Relaxed structures from a DFT study of a Si dangling bond (backed by three C) near the interface of Al2O3 on 4H-SiC(0001)

They can include metastable forms and reference structures, such as a clean host or a free molecule. Learned potentials proposed many of the starting structures, and made any amorphous part.

A reaction's end (Al50C75FH3O81Si75), relaxed in HSE06:
285
Lattice="11.0974 0 0 -0.4268 11.0892 0 0.2194 0.2714 24.2736" pbc="T T T"
C 8.166 0.788 0.127
C 10.315 3.074 0.227
C 7.303 3.738 0.218
C 4.272 4.43 0.184
C 6.475 6.648 0.23
C 0.425 8.2 0.21
C 5.575 9.619 0.188
C 0.046 0.082 0.291
C 5.164 1.51 0.323
C 3.419 7.509 0.282
C 8.667 8.904 0.257
C 2.578 10.472 0.275
C 2.205 2.329 0.374
C 1.28 5.228 0.369
C 9.45 5.971 0.432
Si 6.474 0.257 0.81
Si 8.596 2.513 0.797
Si 4.728 6.183 0.773
Si 6.883 8.393 0.798
Si 0.449 1.832 0.885
Si 5.597 3.262 0.851
Si 7.721 5.441 0.909
Si 1.692 7.008 0.87
Si 3.91 9.203 0.908
Si 0.864 9.891 0.887
Si 8.99 10.673 0.86
Si 3.479 1.064 0.989
Si 2.625 4.048 1.005
Si 9.903 7.692 0.992
Si 10.696 4.733 1.058
C 6.46 0.29 2.729
C 8.591 2.515 2.728
C 4.726 6.219 2.71
C 6.897 8.432 2.717
C 3.463 1.052 2.832
C 0.482 1.797 2.78
C 5.594 3.263 2.755
C 7.723 5.464 2.794
C 1.741 6.961 2.777
C 9.872 7.7 2.847
C 3.881 9.199 2.781
C 0.905 9.918 2.778
C 9.013 10.661 2.758
C 2.608 4.019 2.851
C 10.709 4.735 2.888
Si 1.747 0.551 3.42
Si 9.86 1.296 3.395
Si 6.884 2.022 3.367
Si 3.904 2.784 3.437
Si 8.987 4.228 3.435
Si 6.009 4.99 3.391
Si 3.038 5.754 3.417
Si 8.151 7.198 3.409
Si 5.176 7.942 3.36
Si 2.178 8.685 3.413
Si 10.291 9.435 3.419
Si 7.307 10.155 3.379
Si 4.335 10.905 3.416
Si 0.901 3.505 3.463
Si 0.052 6.473 3.463
C 1.752 0.551 5.307
C 9.863 1.297 5.295
C 6.876 2.026 5.275
C 3.895 2.774 5.319
C 0.905 3.505 5.337
C 8.999 4.241 5.321
C 6.013 4.993 5.289
C 3.037 5.738 5.31
C 0.051 6.468 5.338
C 8.151 7.206 5.301
C 5.17 7.944 5.271
C 2.181 8.683 5.305
C 10.292 9.435 5.306
C 7.303 10.157 5.279
C 4.32 10.903 5.301
Si 6.454 0.301 5.913
Si 3.463 1.044 5.925
Si 0.473 1.779 5.937
Si 8.573 2.518 5.927
Si 5.607 3.266 5.919
Si 2.614 4.008 5.938
Si 10.713 4.738 5.946
Si 7.721 5.483 5.925
Si 4.745 6.227 5.924
Si 1.758 6.961 5.946
Si 9.86 7.707 5.928
Si 6.872 8.437 5.918
Si 3.892 9.175 5.921
Si 0.903 9.914 5.931
Si 9.006 10.661 5.918
C 6.444 0.297 7.798
C 3.462 1.045 7.807
C 0.478 1.777 7.819
C 8.569 2.52 7.815
C 5.611 3.27 7.806
C 2.614 4.004 7.823
C 10.715 4.737 7.827
C 7.731 5.49 7.808
C 4.745 6.226 7.815
C 1.756 6.951 7.829
C 9.861 7.709 7.804
C 6.868 8.438 7.806
C 3.887 9.177 7.816
C 0.907 9.906 7.813
C 9.004 10.661 7.802
Si 8.138 0.791 8.439
Si 5.175 1.541 8.422
Si 2.191 2.276 8.446
Si 10.281 3.003 8.435
Si 4.325 4.495 8.436
Si 9.437 5.99 8.444
Si 0.471 8.18 8.45
Si 8.575 8.935 8.437
Si 10.721 11.133 8.433
Si 7.312 3.78 8.457
Si 1.327 5.226 8.462
Si 6.457 6.713 8.455
Si 3.46 7.454 8.45
Si 5.594 9.665 8.457
Si 2.608 10.415 8.45
C 8.116 0.785 10.334
C 5.175 1.555 10.293
C 10.269 2.988 10.313
C 4.328 4.492 10.333
C 9.452 6.006 10.314
C 6.454 6.707 10.347
C 3.453 7.446 10.35
C 0.479 8.166 10.341
C 8.569 8.941 10.312
C 10.726 11.118 10.314
C 2.197 2.281 10.353
C 7.323 3.803 10.372
C 1.325 5.207 10.368
C 5.583 9.659 10.36
C 2.607 10.427 10.353
Si 0.472 1.763 10.896
Si 8.554 2.505 10.898
Si 5.625 3.267 10.92
Si 2.622 4.002 10.949
Si 10.681 4.728 10.939
Si 4.752 6.222 10.897
Si 8.996 10.659 10.904
Si 6.401 0.298 10.976
Si 3.488 1.068 10.957
Si 7.783 5.548 11.038
Si 1.745 6.925 10.968
Si 9.853 7.728 10.959
Si 6.872 8.431 10.996
Si 3.875 9.173 10.955
Si 0.904 9.884 10.95
H 0.499 1.718 12.37
O 10.562 4.66 12.519
F 4.656 6.167 12.516
O 9.077 10.74 12.536
O 6.176 0.348 12.605
O 3.636 1.16 12.632
O 8.44 2.442 12.559
O 5.619 3.187 12.59
O 2.784 4.007 12.626
O 1.827 6.887 12.627
O 9.746 7.906 12.61
O 6.918 8.305 12.591
O 3.752 9.268 12.603
O 0.886 9.685 12.593
O 7.992 5.729 12.66
Al 4.246 10.835 13.474
Al 4.031 2.909 13.553
Al 8.11 7.435 13.551
Al 9.567 1.041 13.749
Al 6.911 2.362 13.749
Al 9.371 4.086 13.669
Al 2.01 8.489 13.672
Al 10.165 9.438 13.685
Al 2.6 5.433 13.917
O 10.339 2.608 14.134
O 10.476 11.116 14.409
O 7.961 1.028 14.6
O 5.145 1.949 14.632
O 7.749 3.773 14.583
O 8.699 8.911 14.613
O 2.719 10.14 14.596
O 3.94 4.381 14.734
O 2.874 7.092 14.727
O 0.477 8.781 14.774
O 2.025 1.662 14.886
O 1.286 4.55 14.945
Al 1.087 11.039 14.876
Al 0.718 2.801 15.056
O 9.782 5.204 15.059
O 5.146 10.474 15.138
O 7.648 6.821 15.239
Al 7.969 5.138 15.719
Al 6.685 11.185 15.777
Al 0.163 5.483 15.968
Al 3.818 9.618 16.063
Al 4.743 1.375 16.242
Al 8.157 8.386 16.218
Al 4.444 4.388 16.418
Al 2.838 7.165 16.482
O 10.965 2.393 16.637
O 0.974 6.893 16.619
Al 0.376 8.621 16.6
O 0.583 10.675 16.625
O 6.229 4.373 16.759
O 4.526 8.012 16.827
O 2.307 8.885 16.847
O 6.402 1.384 16.892
O 7.367 10.017 16.895
O 3.471 11.122 17.026
O 4.052 2.769 17.137
O 9.709 8.465 17.152
O 8.885 5.067 17.321
O 3.254 5.535 17.263
Al 0.237 0.947 17.566
O 0.353 4.705 17.629
Al 6.852 2.948 17.694
Al 10.042 3.572 17.747
O 7.292 7.452 17.713
Al 1.921 10.44 17.858
O 8.534 2.628 18.086
Al 5.629 7.785 18.202
O 1.846 1.094 18.386
Al 1.882 5.167 18.412
Al 8.637 6.477 18.36
O 9.659 11.23 18.544
Al 3.279 2.109 18.578
O 0.582 9.065 18.63
Al 7.128 10.315 18.681
O 5.55 9.484 18.892
Al 9.899 9.068 18.974
O 10.633 2.623 19.236
O 2.376 3.552 19.204
O 2.702 9.987 19.348
Al 9.152 1.463 19.398
O 6.165 3.461 19.362
O 9.815 7.24 19.421
O 7.373 0.814 19.549
O 4.601 1.186 19.486
O 5.361 6.462 19.516
O 8.196 9.31 19.615
O 1.696 6.429 19.684
Al 4.31 10.465 19.677
O 8.131 5.515 19.768
Al 1.781 8.42 19.842
Al 6.475 5.118 19.947
Al 1.011 2.838 20.119
Al 5.919 2.052 20.456
O 3.374 8.121 20.62
Al 9.427 6.293 20.926
O 10.207 9.697 20.973
O 1.514 1.37 21.055
Al 4.428 6.887 21.061
O 9.614 1.158 21.203
O 0.679 4.178 21.2
Al 1.504 5.811 21.428
Al 8.514 9.189 21.414
O 4.507 10.32 21.442
Al 11.15 0.264 21.501
O 1.369 9.089 21.527
O 4.419 2.555 21.614
O 3.423 5.469 21.611
O 11.021 6.844 21.734
O 8.278 7.401 21.714
O 7.203 2.34 21.794
O 6.446 5.147 21.785
O 5.725 7.872 21.861
O 9.245 4.697 22.02
Al 3.025 9.326 22.049
O 7.262 10.358 21.973
Al 2.984 1.443 22.136
Al 8.255 0.942 22.383
Al 7.656 3.958 22.524
Al -0.014 8.53 22.529
Al 5.747 9.591 22.495
Al 3.94 4.064 22.626
Al 6.884 6.784 22.575
Al 10.838 4.219 22.742
O 2.757 10.962 23.049
O 3.531 8.057 23.146
O 9.351 9.14 23.134
O 0.377 0.339 23.152
O 2.609 2.814 23.194
O 1.224 5.264 23.23
H 5.358 1.777 23.503
H 9.72 6.29 23.618
